Relaxed point defects in Ga14SO20 (P-1)

Each is one defect in a periodic cell, named by the atoms that it adds and removes. Nearby atoms may have rearranged, and its site needn't be the most stable one. Unless it was free, the lattice is the bulk crystal's, which may come from another functional.

S in place of one Ga atom (Ga55O80S5, charge +3), loosely relaxed in r2SCAN:
140
Lattice="6.6568 -8.696 -0.006 1.423 4.2232 -11.3742 8.6849 8.681 0.0132" pbc="T T T"
Ga 8.779 1.264 -11.304
Ga 9.896 9.995 -11.299
Ga 4.37 2.246 -11.153
O 7.259 0.026 -11.098
Ga 12.331 2.294 -11.141
O 8.286 8.759 -11.081
O 6.83 -2.721 -10.932
S 7.286 2.88 -10.873
S 14.912 2.865 -10.898
O 7.836 5.968 -10.913
O 4.515 0.652 -10.225
O 12.235 0.695 -10.227
O 12.746 6.454 -10
O 4.684 3.602 -9.916
O 12.308 3.603 -9.87
O 5.151 6.525 -9.938
Ga 10.726 -0.407 -9.668
Ga 8.026 4.602 -9.716
Ga 15.694 4.575 -9.738
Ga 11.712 8.242 -9.653
Ga 3.602 5.195 -9.617
O 9.188 -1.693 -9.457
Ga 6.209 0.384 -9.548
O 9.563 1.153 -9.536
Ga 11.262 5.183 -9.516
Ga 7.261 9.076 -9.502
O 10.504 9.758 -9.455
O 10.171 6.919 -9.445
O 2.036 4.123 -9.218
O 9.713 4.116 -9.217
O 6.382 -1.188 -8.584
O 7.423 7.509 -8.544
O 6.549 1.741 -8.336
O 14.228 1.735 -8.291
Ga 2.137 2.496 -8.309
Ga 9.821 2.498 -8.295
O 6.877 4.697 -8.282
O 14.552 4.693 -8.289
Ga 5.382 3.296 -8.131
Ga 13.074 3.283 -8.078
Ga 8.1 -1.425 -7.957
Ga 13.554 6.442 -7.976
Ga 5.869 6.465 -8.002
Ga 9.124 7.26 -7.882
O 11.33 -0.7 -7.833
O 4.343 5.15 -7.785
O 12.34 7.945 -7.844
O 12.029 5.122 -7.748
O 3.84 2.23 -7.643
O 11.51 2.233 -7.59
O 8.2 -2.97 -6.943
O 9.201 5.665 -6.942
O 7.731 -5.891 -6.789
O 8.448 -0.022 -6.813
O 8.743 2.767 -6.77
Ga 4 0.66 -6.692
O 9.475 8.641 -6.732
Ga 11.677 0.664 -6.646
Ga 7.209 1.484 -6.557
Ga 14.92 1.47 -6.504
Ga 6.682 -4.093 -6.43
Ga 7.655 4.592 -6.414
Ga 9.898 -3.287 -6.304
Ga 10.894 5.378 -6.273
O 5.481 -2.568 -6.183
O 6.172 3.245 -6.228
O 13.861 3.267 -6.21
O 6.455 6.127 -6.172
O 5.712 0.375 -6.048
O 13.379 0.397 -5.991
O 3.396 3.847 -5.35
O 11.062 3.808 -5.333
O 2.948 0.938 -5.166
O 11.292 6.773 -5.162
O 10.208 -1.905 -5.082
Ga 5.845 -1.17 -5.067
Ga 9.029 -0.385 -5.06
O 10.587 0.865 -5.086
Ga 6.851 7.523 -5.05
Ga 1.879 2.736 -4.88
Ga 9.538 2.726 -4.869
Ga 10.106 8.308 -4.935
Ga 5.088 3.498 -4.729
Ga 12.792 3.58 -4.719
O 7.322 -4.422 -4.635
O 8.048 1.37 -4.589
O 8.289 4.214 -4.621
O 9.072 10.104 -4.593
O 7.547 -1.414 -4.372
O 8.551 7.21 -4.411
O 5.301 1.937 -3.765
O 12.989 2.022 -3.756
O 4.773 -0.922 -3.553
O 12.319 -0.906 -3.582
O 4.408 -3.741 -3.537
Ga 7.643 -3.044 -3.466
O 5.464 4.866 -3.543
Ga 8.622 5.615 -3.472
Ga 10.929 -2.374 -3.371
Ga 3.185 -2.247 -3.364
Ga 3.721 0.902 -3.264
Ga 11.491 1.014 -3.279
O 2.218 -0.481 -3.071
Ga 14.684 1.725 -3.077
Ga 7.004 1.787 -3.119
O 10.212 2.448 -3.067
O 2.58 2.469 -3.095
O 9.346 -3.296 -2.786
O 9.666 -0.432 -2.752
O 10.33 5.371 -2.82
O 14.718 0.09 -2.179
O 7.412 0.047 -1.985
O 7.546 5.912 -1.956
O 6.269 -5.559 -1.924
O 6.545 -2.747 -1.943
O 7.272 3.079 -1.877
Ga 9.5 -4.895 -1.845
Ga 13.166 -0.969 -1.782
Ga 10.51 3.823 -1.844
Ga 5.02 -4.087 -1.734
Ga 5.378 -1.085 -1.708
Ga 6.054 4.608 -1.705
Ga 1.056 -0.368 -1.627
S 8.813 -0.253 -1.561
O 11.587 -2.299 -1.464
O 4.554 0.63 -1.509
O 12.063 0.619 -1.484
O 3.889 -2.315 -1.413
O 4.549 3.534 -1.167
O 12.204 3.512 -1.178
O 8.899 -1.447 -0.681
S 9.475 1.284 -0.535
S 1.857 1.352 -0.509
O 9.907 6.9 -0.457
O 8.455 -4.471 -0.314
O 9.44 4.069 -0.282
Ga 12.369 1.949 -0.198
Ga 4.659 1.957 -0.191
Ga 6.867 -5.822 -0.075
Ga 7.819 2.911 0.001

S in place of one Ga atom (Ga55O80S5, charge +1), loosely relaxed in r2SCAN:
140
Lattice="6.6568 -8.696 -0.006 1.423 4.2232 -11.3742 8.6849 8.681 0.0132" pbc="T T T"
Ga 9.013 1.351 -11.286
Ga 9.917 9.974 -11.309
Ga 4.426 2.258 -11.179
O 7.314 0.08 -11.108
Ga 12.28 2.241 -11.109
O 8.333 8.74 -11.08
O 6.826 -2.698 -10.915
S 7.383 2.895 -10.938
S 14.956 2.857 -10.881
O 7.793 6.009 -10.898
O 12.281 0.64 -10.161
O 4.547 0.662 -10.232
O 12.747 6.45 -10.023
O 4.709 3.604 -9.92
O 5.145 6.512 -9.925
O 12.397 3.593 -9.837
Ga 8.053 4.61 -9.742
Ga 15.712 4.579 -9.741
Ga 11.732 8.222 -9.681
Ga 10.746 -0.431 -9.63
Ga 6.258 0.407 -9.574
Ga 11.278 5.138 -9.59
Ga 3.606 5.191 -9.609
Ga 7.317 9.057 -9.5
O 10.53 9.744 -9.46
O 9.195 -1.714 -9.425
O 9.544 1.08 -9.429
O 10.198 6.908 -9.45
O 2.05 4.114 -9.207
O 9.721 4.116 -9.157
O 6.388 -1.164 -8.584
O 7.447 7.503 -8.515
O 14.257 1.722 -8.277
O 6.571 1.756 -8.338
Ga 2.142 2.483 -8.311
Ga 9.839 2.486 -8.278
O 6.901 4.706 -8.293
O 14.578 4.703 -8.284
Ga 5.401 3.302 -8.138
Ga 13.091 3.272 -8.078
Ga 13.554 6.442 -7.994
Ga 5.891 6.456 -7.997
Ga 8.103 -1.406 -7.941
Ga 9.165 7.25 -7.901
O 12.35 7.953 -7.855
O 11.335 -0.732 -7.788
O 4.354 5.143 -7.777
O 12.038 5.129 -7.768
O 3.85 2.234 -7.648
O 11.526 2.217 -7.567
O 8.196 -2.97 -6.952
O 9.217 5.684 -6.915
O 7.733 -5.902 -6.793
O 8.447 -0.025 -6.777
O 8.75 2.794 -6.777
Ga 3.999 0.667 -6.695
O 9.485 8.634 -6.733
Ga 11.668 0.65 -6.616
Ga 7.227 1.498 -6.549
Ga 14.922 1.454 -6.496
Ga 6.676 -4.085 -6.437
Ga 7.679 4.598 -6.422
Ga 9.895 -3.256 -6.304
Ga 10.924 5.379 -6.288
O 5.468 -2.558 -6.195
O 6.171 3.272 -6.237
O 13.856 3.264 -6.205
O 6.461 6.12 -6.163
O 5.709 0.395 -6.05
O 13.376 0.384 -5.975
O 3.367 3.863 -5.372
O 11.063 3.811 -5.334
O 2.926 0.946 -5.177
O 11.292 6.77 -5.158
O 10.207 -1.89 -5.079
Ga 5.823 -1.158 -5.077
O 10.573 0.876 -5.065
Ga 9.004 -0.368 -4.985
Ga 6.823 7.511 -5.023
Ga 1.865 2.739 -4.885
Ga 9.537 2.733 -4.869
Ga 10.094 8.297 -4.933
Ga 5.066 3.571 -4.753
O 7.3 -4.436 -4.65
Ga 12.787 3.566 -4.702
O 8.032 1.434 -4.646
O 8.297 4.231 -4.621
O 9.047 10.103 -4.59
O 7.524 -1.459 -4.432
O 8.536 7.213 -4.405
O 5.231 2.019 -3.792
O 12.946 2.006 -3.735
O 4.733 -0.886 -3.586
O 12.298 -0.885 -3.557
O 5.442 4.929 -3.559
O 4.414 -3.74 -3.541
Ga 7.629 -3.058 -3.483
Ga 8.64 5.618 -3.466
Ga 3.211 -2.226 -3.35
Ga 10.874 -2.315 -3.312
Ga 3.693 0.934 -3.271
Ga 11.419 0.99 -3.223
Ga 6.958 1.872 -3.177
O 2.187 -0.477 -3.08
Ga 14.651 1.726 -3.069
O 2.53 2.476 -3.09
O 10.195 2.461 -3.052
O 9.329 -3.333 -2.809
O 9.573 -0.503 -2.792
O 10.352 5.376 -2.821
O 7.074 0.274 -2.285
O 14.704 0.093 -2.169
O 6.55 -2.736 -1.991
O 6.261 -5.552 -1.928
O 7.273 3.18 -1.939
O 7.59 5.942 -1.948
Ga 9.493 -4.899 -1.831
Ga 13.157 -0.972 -1.754
Ga 5.494 -0.94 -1.778
Ga 10.536 3.828 -1.843
Ga 5.059 -4.024 -1.717
Ga 6.052 4.654 -1.717
S 8.466 -0.569 -1.642
Ga 1.043 -0.385 -1.621
O 4.426 0.641 -1.491
O 12.045 0.622 -1.451
O 3.945 -2.269 -1.429
O 11.665 -2.32 -1.444
O 4.549 3.545 -1.175
O 12.232 3.537 -1.177
S 9.253 1.063 -0.555
S 1.808 1.336 -0.488
O 9.942 6.877 -0.462
O 9.163 -1.81 -0.374
O 8.471 -4.541 -0.275
O 9.468 4.039 -0.289
Ga 4.636 1.966 -0.197
Ga 12.373 1.965 -0.204
Ga 6.863 -5.785 -0.068
Ga 7.832 2.857 -0.093

S in place of one Ga atom (Ga55O80S5, charge +2, atomic moments summing to 0.8 μB), loosely relaxed in r2SCAN:
140
Lattice="6.6568 -8.696 -0.006 1.423 4.2232 -11.3742 8.6849 8.681 0.0132" pbc="T T T"
Ga 8.905 1.324 -11.302
Ga 9.906 9.99 -11.305
Ga 4.407 2.26 -11.169
O 7.299 0.064 -11.107
Ga 12.278 2.267 -11.137
O 8.309 8.752 -11.081
O 6.83 -2.703 -10.927
S 7.348 2.897 -10.919
S 14.937 2.867 -10.891
O 7.808 5.989 -10.905
O 4.538 0.659 -10.238
O 12.248 0.671 -10.199
O 12.746 6.451 -10.019
O 4.703 3.61 -9.919
O 12.349 3.59 -9.852
O 5.15 6.523 -9.93
Ga 8.035 4.605 -9.728
Ga 15.707 4.577 -9.747
Ga 11.727 8.237 -9.668
Ga 10.732 -0.419 -9.645
Ga 6.24 0.403 -9.566
Ga 3.606 5.2 -9.613
O 9.559 1.123 -9.484
Ga 11.276 5.159 -9.541
Ga 7.283 9.075 -9.507
O 10.525 9.754 -9.465
O 9.194 -1.7 -9.435
O 10.192 6.914 -9.45
O 2.048 4.123 -9.215
O 9.715 4.119 -9.184
O 6.388 -1.173 -8.594
O 7.438 7.512 -8.534
O 14.241 1.728 -8.284
O 6.567 1.754 -8.34
Ga 2.141 2.493 -8.316
Ga 9.832 2.496 -8.282
O 6.891 4.706 -8.285
O 14.567 4.698 -8.294
Ga 5.395 3.302 -8.133
Ga 13.082 3.276 -8.081
Ga 13.556 6.443 -7.994
Ga 5.885 6.464 -7.997
Ga 8.1 -1.414 -7.946
Ga 9.15 7.257 -7.896
O 12.352 7.953 -7.855
O 11.336 -0.712 -7.807
O 12.038 5.124 -7.753
O 4.35 5.15 -7.78
O 3.848 2.234 -7.651
O 11.517 2.226 -7.568
O 8.2 -2.972 -6.949
O 9.21 5.677 -6.927
O 7.733 -5.897 -6.798
O 8.452 -0.021 -6.795
O 8.749 2.784 -6.772
Ga 4.002 0.667 -6.697
O 9.479 8.638 -6.734
Ga 11.669 0.657 -6.618
Ga 7.224 1.493 -6.551
Ga 14.921 1.463 -6.499
Ga 6.678 -4.089 -6.44
Ga 7.668 4.596 -6.415
Ga 9.899 -3.269 -6.301
Ga 10.911 5.375 -6.278
O 5.472 -2.565 -6.197
O 6.174 3.261 -6.234
O 13.861 3.265 -6.208
O 6.46 6.127 -6.163
O 5.713 0.386 -6.053
O 13.376 0.394 -5.973
O 3.384 3.854 -5.363
O 11.064 3.808 -5.322
O 2.938 0.941 -5.177
O 11.293 6.771 -5.16
O 10.202 -1.896 -5.069
Ga 5.827 -1.166 -5.079
O 10.574 0.866 -5.059
Ga 9.006 -0.381 -5.016
Ga 6.831 7.519 -5.026
Ga 1.874 2.735 -4.889
Ga 9.536 2.726 -4.866
Ga 10.1 8.302 -4.934
Ga 5.081 3.532 -4.742
Ga 12.797 3.577 -4.709
O 7.307 -4.438 -4.649
O 8.037 1.405 -4.622
O 8.295 4.22 -4.616
O 9.061 10.106 -4.593
O 7.529 -1.451 -4.421
O 8.541 7.216 -4.403
O 5.265 1.977 -3.774
O 12.974 2.02 -3.738
O 4.752 -0.9 -3.573
O 12.3 -0.892 -3.557
O 5.459 4.896 -3.554
O 4.424 -3.733 -3.539
Ga 7.641 -3.06 -3.488
Ga 8.634 5.618 -3.469
Ga 3.202 -2.232 -3.355
Ga 10.9 -2.353 -3.337
Ga 3.704 0.918 -3.269
Ga 11.463 1.01 -3.245
O 2.198 -0.479 -3.076
Ga 14.679 1.733 -3.073
Ga 6.982 1.827 -3.147
O 2.548 2.467 -3.096
O 10.194 2.444 -3.046
O 9.339 -3.336 -2.809
O 10.347 5.372 -2.822
O 9.543 -0.537 -2.725
O 14.707 0.099 -2.173
O 7.18 0.179 -2.193
O 6.58 -2.722 -1.969
O 7.571 5.924 -1.955
O 6.271 -5.54 -1.929
O 7.272 3.135 -1.911
Ga 9.493 -4.91 -1.838
Ga 5.459 -0.995 -1.754
Ga 13.162 -0.973 -1.759
Ga 10.529 3.827 -1.843
Ga 5.05 -4.036 -1.723
Ga 6.051 4.631 -1.713
Ga 1.046 -0.372 -1.622
O 11.632 -2.314 -1.453
S 8.569 -0.467 -1.544
O 4.476 0.637 -1.501
O 12.037 0.617 -1.459
O 3.934 -2.284 -1.423
O 4.547 3.539 -1.171
O 12.227 3.529 -1.183
O 9.08 -1.71 -0.498
S 9.327 1.132 -0.543
S 1.83 1.348 -0.497
O 9.933 6.885 -0.467
O 8.465 -4.505 -0.292
O 9.453 4.049 -0.288
Ga 4.642 1.96 -0.194
Ga 12.376 1.962 -0.205
Ga 6.87 -5.796 -0.074
Ga 7.816 2.887 -0.051

Ga in place of one O atom (Ga57O79S4, charge +1), loosely relaxed in r2SCAN:
140
Lattice="6.6568 -8.696 -0.006 1.423 4.2232 -11.3742 8.6849 8.681 0.0132" pbc="T T T"
Ga 8.883 1.318 -11.323
Ga 9.889 10.02 -11.264
Ga 4.396 2.253 -11.168
O 7.266 0.064 -11.071
Ga 12.159 2.267 -11.053
O 8.282 8.755 -11.058
O 6.787 -2.708 -10.886
S 7.346 2.911 -10.865
S 14.948 2.889 -10.871
O 7.764 6.036 -10.895
O 4.524 0.685 -10.187
O 12.226 0.65 -10.188
O 4.701 3.588 -9.908
O 5.127 6.516 -9.947
O 12.799 6.498 -9.91
O 12.306 3.618 -9.843
Ga 10.696 -0.422 -9.668
Ga 15.706 4.585 -9.696
Ga 7.999 4.662 -9.711
Ga 3.614 5.186 -9.643
Ga 11.721 8.263 -9.631
Ga 6.225 0.392 -9.534
O 9.557 1.157 -9.495
Ga 11.248 5.221 -9.537
Ga 7.257 9.07 -9.489
O 9.174 -1.712 -9.386
O 10.185 6.983 -9.371
O 10.51 9.772 -9.415
O 2.059 4.124 -9.186
O 9.682 4.165 -9.171
O 6.382 -1.16 -8.538
O 7.404 7.515 -8.478
O 6.55 1.731 -8.295
O 14.235 1.762 -8.306
Ga 2.166 2.494 -8.293
Ga 9.802 2.53 -8.289
O 14.528 4.693 -8.267
O 6.878 4.756 -8.224
Ga 5.401 3.284 -8.133
Ga 13.052 3.301 -8.076
Ga 5.833 6.477 -7.984
Ga 13.536 6.461 -7.963
Ga 8.089 -1.406 -7.894
O 11.365 -0.673 -7.874
Ga 9.131 7.272 -7.87
O 4.357 5.107 -7.807
O 12.339 7.977 -7.808
O 12 5.139 -7.737
O 11.496 2.249 -7.601
O 3.856 2.251 -7.571
O 8.107 -3.03 -6.992
O 9.162 5.698 -6.888
O 7.741 -5.906 -6.782
O 8.725 2.78 -6.771
O 8.432 -0.049 -6.714
Ga 4.051 0.651 -6.653
Ga 11.631 0.673 -6.658
O 9.418 8.63 -6.681
Ga 7.238 1.458 -6.508
Ga 14.92 1.517 -6.524
Ga 6.605 -4.079 -6.392
Ga 9.796 -3.368 -6.426
Ga 7.651 4.576 -6.377
Ga 10.877 5.369 -6.259
O 5.456 -2.548 -6.159
O 6.161 3.247 -6.234
O 13.83 3.268 -6.189
O 13.375 0.471 -6.069
O 5.742 0.342 -5.977
O 6.36 6.191 -5.998
O 10.299 -1.799 -5.589
O 11.05 3.797 -5.333
O 3.357 3.897 -5.276
O 2.931 0.939 -5.173
O 11.322 6.756 -5.155
O 10.583 0.927 -5.125
Ga 7.111 7.7 -5.114
Ga 5.915 -1.219 -4.978
Ga 9.065 -0.419 -4.922
Ga 1.83 2.697 -4.882
Ga 10.165 8.297 -4.929
Ga 9.53 2.707 -4.848
Ga 5.056 3.394 -4.747
Ga 12.748 3.524 -4.673
O 7.272 -4.487 -4.636
O 8.007 1.413 -4.581
O 8.357 4.24 -4.637
O 9.013 10.08 -4.582
O 8.671 7.183 -4.389
Ga 11.575 -2.42 -4.339
O 7.626 -1.631 -4.346
O 12.541 -0.882 -3.668
O 5.214 1.891 -3.75
O 12.906 1.96 -3.718
O 5.78 4.712 -3.672
O 4.737 -0.947 -3.55
O 4.397 -3.784 -3.509
Ga 8.628 5.587 -3.43
Ga 7.7 -3.274 -3.305
Ga 3.206 -2.267 -3.345
Ga 3.676 0.875 -3.219
Ga 11.338 0.929 -3.224
O 2.209 -0.496 -3.06
Ga 6.925 1.734 -3.078
Ga 14.619 1.719 -3.057
O 2.498 2.409 -3.107
O 9.769 -0.399 -3.027
O 10.18 2.469 -3.04
O 10.343 5.362 -2.783
Ga 10.118 -2.378 -2.543
O 6.976 0.111 -2.178
O 14.711 0.083 -2.173
O 6.23 -5.562 -1.903
Ga 9.273 -4.865 -1.925
O 6.523 -2.76 -1.897
O 7.223 3.098 -1.877
O 7.543 5.927 -1.943
Ga 13.163 -0.986 -1.762
Ga 10.496 3.806 -1.792
Ga 5.002 -4.057 -1.68
Ga 5.449 -0.979 -1.72
Ga 6.022 4.609 -1.721
Ga 1.042 -0.375 -1.619
Ga 8.626 -0.228 -1.557
O 12.042 0.574 -1.459
O 3.923 -2.298 -1.398
O 4.368 0.616 -1.436
O 11.647 -2.34 -1.3
O 4.416 3.578 -1.279
O 12.193 3.506 -1.128
O 9.077 -1.859 -0.727
S 1.777 1.363 -0.49
S 9.464 1.375 -0.41
O 9.923 6.915 -0.435
O 8.425 -4.544 -0.22
Ga 12.313 1.922 -0.168
Ga 4.603 2.022 -0.237
O 9.444 4.158 -0.246
Ga 6.813 -5.804 -0.027
Ga 7.828 2.905 -0.028

Ga in place of one O atom (Ga57O79S4, charge +3), loosely relaxed in r2SCAN:
140
Lattice="6.6568 -8.696 -0.006 1.423 4.2232 -11.3742 8.6849 8.681 0.0132" pbc="T T T"
Ga 8.903 1.372 -11.272
Ga 9.936 10.019 -11.309
Ga 12.091 2.249 -11.187
O 7.26 0.024 -11.095
Ga 4.402 2.286 -11.13
O 8.333 8.756 -11.125
O 6.849 -2.702 -11.007
S 14.967 2.858 -10.899
O 7.835 6.007 -10.898
S 7.259 2.891 -10.846
O 4.582 0.687 -10.203
O 12.239 0.668 -10.213
O 12.358 3.584 -9.922
O 5.168 6.477 -9.898
O 12.851 6.487 -9.946
O 4.663 3.619 -9.822
Ga 15.741 4.585 -9.816
Ga 8.048 4.608 -9.743
Ga 3.615 5.225 -9.682
Ga 11.761 8.249 -9.669
Ga 10.735 -0.396 -9.638
Ga 11.289 5.179 -9.635
Ga 7.312 9.139 -9.579
Ga 6.26 0.327 -9.514
O 10.574 9.789 -9.461
O 9.216 -1.715 -9.402
O 9.516 1.093 -9.447
O 10.251 6.968 -9.429
O 9.72 4.13 -9.192
O 2.073 4.176 -9.189
O 7.51 7.579 -8.583
O 6.474 -1.231 -8.547
O 14.601 4.678 -8.351
O 6.617 1.666 -8.28
O 14.249 1.752 -8.309
Ga 2.212 2.512 -8.336
Ga 9.818 2.508 -8.291
O 6.843 4.718 -8.298
Ga 5.51 3.182 -8.154
Ga 13.064 3.279 -8.15
Ga 6.026 6.558 -8.067
Ga 13.575 6.435 -8.009
Ga 9.209 7.284 -7.92
Ga 8.169 -1.445 -7.848
O 11.38 -0.725 -7.827
O 12.062 5.111 -7.802
O 12.413 7.97 -7.848
O 11.521 2.236 -7.627
O 3.897 2.261 -7.585
O 9.22 5.695 -6.952
Ga 3.748 5.364 -6.877
O 7.763 -5.898 -6.829
O 8.349 -3.035 -6.833
O 8.739 2.803 -6.77
O 8.53 -0.035 -6.739
Ga 4.101 0.643 -6.685
Ga 11.711 0.684 -6.668
O 9.515 8.651 -6.742
Ga 6.643 -4.169 -6.571
Ga 7.278 1.446 -6.477
Ga 14.929 1.45 -6.537
Ga 7.687 4.601 -6.421
Ga 10.933 5.369 -6.332
O 5.55 -2.6 -6.22
O 6.152 3.286 -6.227
O 13.862 3.252 -6.217
O 6.483 6.147 -6.219
O 5.781 0.329 -5.991
O 13.414 0.387 -6.027
O 3.335 4.012 -5.42
O 11.091 3.833 -5.338
O 10.282 -2.028 -5.201
O 2.975 0.931 -5.211
O 10.644 0.942 -5.151
O 11.35 6.748 -5.191
Ga 6.921 7.525 -5.076
Ga 5.945 -1.251 -5.027
Ga 1.942 2.603 -4.996
Ga 10.149 8.257 -4.972
Ga 8.757 -3.099 -4.863
Ga 9.122 -0.291 -4.928
Ga 9.554 2.765 -4.865
O 7.349 -4.444 -4.723
Ga 5.043 3.572 -4.727
Ga 12.796 3.57 -4.693
O 8.057 1.421 -4.592
O 8.313 4.257 -4.634
O 9.077 10.113 -4.628
O 7.683 -1.572 -4.469
O 8.611 7.212 -4.427
O 5.249 1.997 -3.793
O 12.957 2.003 -3.734
O 4.781 -0.935 -3.581
O 12.466 -0.9 -3.601
O 4.545 -3.757 -3.491
O 5.354 4.92 -3.517
Ga 8.686 5.626 -3.469
Ga 3.256 -2.244 -3.38
Ga 11.004 -2.168 -3.339
Ga 3.733 0.904 -3.279
Ga 11.411 0.943 -3.256
O 2.578 2.476 -3.164
O 2.236 -0.478 -3.116
O 9.912 -0.525 -3.1
Ga 6.943 1.731 -3.09
Ga 14.66 1.703 -3.129
O 10.215 2.458 -3.088
Ga 7.117 -3.908 -2.979
O 9.045 -3.449 -2.93
O 10.4 5.36 -2.829
O 7.055 0.081 -2.234
O 14.758 0.132 -2.171
O 6.376 -5.429 -2.082
O 7.585 5.95 -1.986
Ga 9.53 -4.924 -1.853
O 7.259 3.131 -1.939
O 6.459 -2.725 -1.79
Ga 13.213 -0.961 -1.759
Ga 10.484 3.788 -1.836
Ga 5.5 -0.93 -1.736
Ga 1.096 -0.364 -1.664
Ga 8.721 -0.412 -1.67
Ga 6.072 4.647 -1.713
Ga 4.853 -3.95 -1.501
O 11.602 -2.296 -1.451
O 4.421 0.642 -1.481
O 12.096 0.596 -1.488
O 3.884 -2.249 -1.401
O 12.19 3.486 -1.162
O 4.553 3.551 -1.155
O 8.944 -1.804 -0.509
S 9.474 1.313 -0.514
S 1.841 1.384 -0.54
O 9.95 6.957 -0.441
O 8.445 -4.518 -0.3
O 9.484 4.158 -0.282
Ga 12.32 1.902 -0.194
Ga 4.687 1.968 -0.198
Ga 7.881 2.88 -0.089
Ga 6.899 -5.779 -0.022

Ga in place of one O atom (Ga57O79S4, charge +5), loosely relaxed in r2SCAN:
140
Lattice="6.6568 -8.696 -0.006 1.423 4.2232 -11.3742 8.6849 8.681 0.0132" pbc="T T T"
Ga 9.984 10.06 -11.295
Ga 8.85 1.399 -11.206
Ga 12.047 2.242 -11.161
Ga 4.455 2.3 -11.156
O 8.319 8.776 -11.171
O 7.243 0.067 -11.092
O 6.831 -2.708 -11.007
O 7.828 6.048 -10.968
S 14.972 2.857 -10.919
S 7.218 2.922 -10.821
O 12.234 0.62 -10.264
O 4.573 0.725 -10.189
O 5.144 6.463 -9.974
O 12.843 6.511 -9.952
O 12.331 3.582 -9.93
Ga 3.557 5.22 -9.883
O 4.654 3.668 -9.802
Ga 15.717 4.583 -9.805
Ga 8.056 4.667 -9.791
Ga 11.761 8.274 -9.657
Ga 10.705 -0.392 -9.626
Ga 11.287 5.2 -9.643
Ga 7.324 9.207 -9.619
Ga 6.239 0.33 -9.51
O 10.563 9.804 -9.459
O 9.233 -1.766 -9.435
O 9.484 1.093 -9.395
O 10.256 6.986 -9.448
O 2.085 4.183 -9.262
O 9.703 4.153 -9.204
O 6.483 -1.22 -8.551
O 7.564 7.648 -8.631
Ga 2.232 2.546 -8.352
O 14.549 4.678 -8.374
O 6.849 4.851 -8.361
O 14.231 1.782 -8.327
Ga 9.819 2.537 -8.303
O 6.617 1.666 -8.247
Ga 5.505 3.173 -8.156
Ga 13.036 3.294 -8.155
Ga 6.097 6.646 -8.2
Ga 13.566 6.45 -8.021
Ga 8.185 -1.532 -7.892
O 11.386 -0.777 -7.852
O 3.739 -0.685 -7.859
Ga 9.242 7.313 -7.935
O 12.036 5.112 -7.817
O 11.505 2.215 -7.641
O 3.899 2.272 -7.595
O 8.199 -3.125 -6.986
O 9.201 5.712 -6.969
O 1.106 2.78 -6.849
O 8.688 2.765 -6.792
O 8.575 -0.178 -6.698
Ga 4.128 0.672 -6.681
Ga 11.683 0.659 -6.687
O 9.5 8.664 -6.743
Ga 6.59 -4.159 -6.584
Ga 14.92 1.463 -6.568
Ga 7.366 1.296 -6.528
Ga 7.742 4.554 -6.505
O 5.993 3.646 -6.345
Ga 10.922 5.358 -6.343
O 5.48 -2.612 -6.223
O 13.857 3.241 -6.225
O 6.404 6.244 -6.206
O 13.397 0.408 -6.056
O 5.82 0.31 -5.998
Ga 5.058 5.089 -5.546
O 11.071 3.804 -5.372
Ga 8.891 -3.197 -5.294
O 3.438 3.955 -5.305
O 2.976 0.911 -5.212
O 11.316 6.733 -5.202
O 10.407 -2.123 -5.107
Ga 5.964 -1.289 -5.063
O 10.637 0.897 -5.146
Ga 1.902 2.573 -5.056
Ga 6.9 7.638 -5
Ga 10.131 8.246 -4.997
Ga 9.129 -0.329 -4.866
Ga 9.546 2.754 -4.861
O 7.448 -4.434 -4.757
Ga 12.778 3.543 -4.712
O 8.303 4.251 -4.688
O 8.061 1.385 -4.623
O 9.081 10.118 -4.614
O 7.707 -1.767 -4.461
O 8.584 7.211 -4.45
O 5.253 1.837 -3.812
O 12.968 1.997 -3.728
Ga 4.333 3.375 -3.661
O 4.791 -0.993 -3.612
O 12.398 -0.916 -3.557
O 5.341 4.939 -3.613
O 4.515 -3.764 -3.544
Ga 8.667 5.612 -3.509
Ga 3.237 -2.304 -3.411
Ga 3.753 0.694 -3.33
Ga 7.322 -3.508 -3.162
Ga 10.818 -2.173 -3.155
Ga 11.418 0.953 -3.244
O 2.694 2.509 -3.191
O 2.22 -0.516 -3.141
O 9.837 -0.512 -3.056
Ga 6.959 1.736 -3.128
Ga 14.69 1.801 -3.101
O 10.21 2.457 -3.091
O 9.22 -3.487 -2.848
O 10.37 5.36 -2.841
O 7.027 0.08 -2.258
O 14.745 0.17 -2.201
O 6.447 -5.324 -2.108
O 7.232 3.156 -1.984
O 7.575 5.985 -2.032
O 6.493 -2.684 -1.801
Ga 13.216 -0.919 -1.768
Ga 10.506 3.802 -1.844
Ga 9.312 -4.971 -1.664
Ga 5.484 -0.959 -1.737
Ga 1.063 -0.383 -1.712
Ga 4.935 -3.992 -1.612
Ga 8.663 -0.371 -1.602
Ga 6.136 4.719 -1.645
O 4.351 0.577 -1.475
O 12.062 0.596 -1.468
O 3.914 -2.277 -1.43
O 11.594 -2.346 -1.407
O 4.513 3.488 -1.412
O 12.217 3.501 -1.185
S 1.789 1.462 -0.677
O 8.903 -1.805 -0.492
S 9.471 1.345 -0.518
O 9.986 7.014 -0.43
Ga 4.691 1.957 -0.28
O 9.482 4.188 -0.302
O 8.398 -4.493 -0.153
Ga 12.31 1.929 -0.198
Ga 7.894 2.912 -0.124
Ga 6.819 -5.75 -0.014
